Relaxed structures: Fm-3m Pt(111) on Fm-3m Na2Se(110)

10 cells of Pt(111) on 2 of Na2Se(110), with [1-21] along [1-10]; the film is strained by −1.2% and −3.2% in the plane and +3.1% along its normal. The learned potential PET-MAD placed the film on the substrate, for up to three pairs of terminations. DFT then relaxed up to 6 Å on each side of the interface, with the rest of the substrate held and the rest of the film rigid, and the same atoms of each slab alone.

The interface (Na32Pt60Se16), relaxed in r2SCAN+rVV10:
108
Lattice="4.7628 0 0 0 13.4711 0 0 0 44.8" pbc="T T F"
Na 0.004 1.824 6.935
Se 2.386 3.365 6.942
Na 0.005 4.904 6.942
Na 0.004 8.56 6.935
Se 2.386 10.101 6.942
Na 0.005 11.64 6.942
Se 4.762 0.001 9.181
Se 4.762 6.736 9.181
Na 2.381 1.697 9.27
Na 2.379 5.037 9.267
Na 2.381 8.433 9.27
Na 2.379 11.772 9.267
Na 0 1.684 11.632
Se 2.381 3.368 11.632
Na 0 5.052 11.632
Na 0 8.419 11.632
Se 2.381 10.103 11.632
Na 0 11.787 11.632
Se 0 0 14.013
Na 2.381 1.684 14.013
Na 2.381 5.052 14.013
Se 0 6.736 14.013
Na 2.381 8.419 14.013
Na 2.381 11.787 14.013
Na 0 1.684 16.395
Se 2.381 3.368 16.395
Na 0 5.052 16.395
Na 0 8.419 16.395
Se 2.381 10.103 16.395
Na 0 11.787 16.395
Se 0 0 18.776
Na 2.381 1.684 18.776
Na 2.381 5.052 18.776
Se 0 6.736 18.776
Na 2.381 8.419 18.776
Na 2.381 11.787 18.776
Se 2.381 3.309 21.128
Na 0.001 4.983 21.128
Na 0.003 8.486 21.131
Se 2.381 10.16 21.129
Na 4.76 1.686 21.16
Na 4.76 11.783 21.158
Se 0.013 6.732 23.368
Na 2.397 4.985 23.506
Na 2.401 8.475 23.503
Na 2.372 1.697 23.561
Na 2.369 11.774 23.562
Se 4.75 0.002 23.671
Pt 4.689 1.379 25.933
Pt 4.693 6.741 25.881
Pt 4.689 12.102 25.934
Pt 4.706 4.059 25.995
Pt 4.706 9.422 25.994
Pt 2.318 2.741 26.122
Pt 2.318 10.74 26.124
Pt 2.315 0.005 26.164
Pt 2.318 5.404 26.211
Pt 2.318 8.079 26.211
Pt 4.495 0.005 28.413
Pt 4.503 2.672 28.362
Pt 4.498 5.403 28.377
Pt 4.498 8.078 28.376
Pt 4.503 10.81 28.362
Pt 2.114 1.351 28.498
Pt 2.114 4.044 28.533
Pt 2.112 6.741 28.548
Pt 2.114 9.437 28.534
Pt 2.114 12.131 28.498
Pt 2.018 0.006 30.84
Pt 4.401 1.356 30.782
Pt 2.019 2.694 30.834
Pt 4.402 4.044 30.763
Pt 4.403 6.741 30.766
Pt 4.402 9.438 30.762
Pt 2.019 10.788 30.834
Pt 4.401 12.126 30.782
Pt 2.021 5.389 30.858
Pt 2.021 8.093 30.858
Pt 4.129 0.006 33.17
Pt 1.748 1.353 33.17
Pt 4.129 2.7 33.17
Pt 1.748 4.047 33.17
Pt 4.129 5.394 33.17
Pt 1.748 6.741 33.17
Pt 4.129 8.088 33.17
Pt 1.748 9.435 33.17
Pt 4.129 10.783 33.17
Pt 1.748 12.13 33.17
Pt 0.956 0.002 35.495
Pt 3.337 1.349 35.495
Pt 0.956 2.696 35.495
Pt 3.337 4.043 35.495
Pt 0.956 5.391 35.495
Pt 3.337 6.738 35.495
Pt 0.956 8.085 35.495
Pt 3.337 9.432 35.495
Pt 0.956 10.779 35.495
Pt 3.337 12.126 35.495
Pt 2.546 0.004 37.861
Pt 0.164 1.351 37.861
Pt 2.546 2.698 37.861
Pt 0.164 4.045 37.861
Pt 2.546 5.392 37.861
Pt 0.164 6.739 37.861
Pt 2.546 8.086 37.861
Pt 0.164 9.434 37.861
Pt 2.546 10.781 37.861
Pt 0.164 12.128 37.861

The strained slab of Fm-3m Pt(111) alone (Pt60), relaxed in r2SCAN+rVV10:
60
Lattice="4.7628 0 0 0 13.4711 0 0 0 25.6" pbc="T T F"
Pt 2.511 0.005 6.953
Pt 0.13 1.352 6.953
Pt 2.511 2.699 6.953
Pt 0.13 4.046 6.953
Pt 2.511 5.393 6.953
Pt 0.13 6.74 6.953
Pt 2.511 8.088 6.953
Pt 0.13 9.435 6.953
Pt 2.511 10.782 6.953
Pt 0.13 12.129 6.953
Pt 4.532 0.007 9.317
Pt 2.15 1.353 9.317
Pt 4.532 2.701 9.317
Pt 2.151 4.048 9.317
Pt 4.532 5.395 9.317
Pt 2.151 6.742 9.317
Pt 4.532 8.089 9.317
Pt 2.151 9.436 9.317
Pt 4.532 10.784 9.317
Pt 2.151 12.13 9.317
Pt 2.012 0.007 11.657
Pt 4.394 1.354 11.657
Pt 2.012 2.701 11.657
Pt 4.394 4.049 11.657
Pt 2.012 5.396 11.658
Pt 4.394 6.743 11.657
Pt 2.012 8.09 11.657
Pt 4.394 9.437 11.657
Pt 2.012 10.784 11.657
Pt 4.394 12.131 11.657
Pt 4.126 0.007 14.015
Pt 1.744 1.355 14.015
Pt 4.126 2.702 14.015
Pt 1.744 4.049 14.015
Pt 4.126 5.396 14.015
Pt 1.744 6.743 14.015
Pt 4.126 8.09 14.015
Pt 1.744 9.437 14.015
Pt 4.126 10.784 14.015
Pt 1.744 12.131 14.015
Pt 0.953 0.004 16.339
Pt 3.334 1.351 16.339
Pt 0.953 2.698 16.339
Pt 3.334 4.045 16.339
Pt 0.953 5.392 16.339
Pt 3.334 6.74 16.339
Pt 0.953 8.087 16.339
Pt 3.334 9.434 16.339
Pt 0.953 10.781 16.339
Pt 3.334 12.128 16.339
Pt 2.543 0.006 18.706
Pt 0.161 1.353 18.706
Pt 2.543 2.7 18.706
Pt 0.161 4.047 18.706
Pt 2.543 5.394 18.706
Pt 0.161 6.741 18.706
Pt 2.543 8.088 18.706
Pt 0.161 9.435 18.706
Pt 2.543 10.783 18.706
Pt 0.161 12.13 18.706
